Relaxed crystal structures

K2NaMnF6 (I4/mmm), relaxed in r2SCAN+U:
{"group": "I4/mmm", "cell": {"a": 5.76, "c": 8.576}, "sites": [["K", "4d", 0, 0.5, 0.25], ["Na", "2a", 0, 0, 0], ["Mn", "2b", 0, 0, 0.5], ["F", "4e", 0, 0, 0.2573], ["F", "8h", 0.2712, 0.2712, 0]]}

KMnF3 (Pm-3m), relaxed in HSE06:
{"group": "Pm-3m", "cell": {"a": 4.208}, "sites": [["K", "1b", 0.5, 0.5, 0.5], ["Mn", "1a", 0, 0, 0], ["F", "3d", 0.5, 0, 0]]}

K2Mn3F6 (C2/m), relaxed in r2SCAN+U:
{"group": "C2/m", "cell": {"a": 12.533, "b": 6.188, "c": 6.449, "beta": 108.58}, "sites": [["K", "4i", 0.362, 0, 0.5595], ["Mn", "2a", 0, 0, 0], ["Mn", "4i", 0.275, 0, 0.0243], ["F", "4i", 0.4337, 0, 0.2156], ["F", "8j", 0.2334, 0.2549, 0.2049]]}

K4Mn3F12 (Cmmm), relaxed in r2SCAN+U:
{"group": "Cmmm", "cell": {"a": 8.091, "b": 8.284, "c": 8.421}, "sites": [["K", "8m", 0.25, 0.25, 0.2733], ["Mn", "2a", 0, 0, 0], ["Mn", "2b", 0.5, 0, 0], ["Mn", "2c", 0.5, 0, 0.5], ["F", "4g", 0.2401, 0, 0], ["F", "4h", 0.2723, 0, 0.5], ["F", "4i", 0, 0.2505, 0], ["F", "4j", 0, 0.2768, 0.5], ["F", "4k", 0, 0, 0.2166], ["F", "4l", 0, 0.5, 0.2455]]}

K3Na2Mn3F12 (Pmm2), relaxed in r2SCAN+U:
{"group": "Pmm2", "cell": {"a": 5.854, "b": 5.788, "c": 8.445}, "sites": [["Na", "1b", 0, 0.5, 0.27], ["K", "1b", 0, 0.5, 0.7018], ["K", "1c", 0.5, 0, 0.1962], ["K", "1c", 0.5, 0, 0.6936], ["Mn", "1a", 0, 0, -0.0538], ["Mn", "1a", 0, 0, 0.4432], ["Mn", "1d", 0.5, 0.5, -0.0528], ["Na", "1d", 0.5, 0.5, 0.4463], ["F", "4i", 0.2508, 0.2445, -0.0598], ["F", "4i", 0.2276, 0.2409, 0.4385], ["F", "1a", 0, 0, 0.1931], ["F", "1a", 0, 0, 0.6936], ["F", "1d", 0.5, 0.5, 0.185], ["F", "1d", 0.5, 0.5, 0.7066]]}

Na5Mn3F12 (P-1), relaxed in r2SCAN+U:
{"group": "P-1", "cell": {"a": 5.467, "b": 5.725, "c": 8.013, "alpha": 89.62, "beta": 89.7, "gamma": 90.1}, "sites": [["Mn", "1a", 0, 0, 0], ["Mn", "1b", 0, 0, 0.5], ["Mn", "1h", 0.5, 0.5, 0.5], ["Na", "1e", 0.5, 0.5, 0], ["Na", "2i", 0.5204, 0.9318, 0.251], ["Na", "2i", 0.9892, 0.4433, 0.2519], ["F", "2i", 0.128, 0.0579, 0.2473], ["F", "2i", 0.7212, 0.1684, 0.0558], ["F", "2i", 0.1607, 0.2767, 0.938], ["F", "2i", 0.378, 0.561, 0.2586], ["F", "2i", 0.8126, 0.6987, 0.4304], ["F", "2i", 0.3061, 0.8048, 0.5748]]}
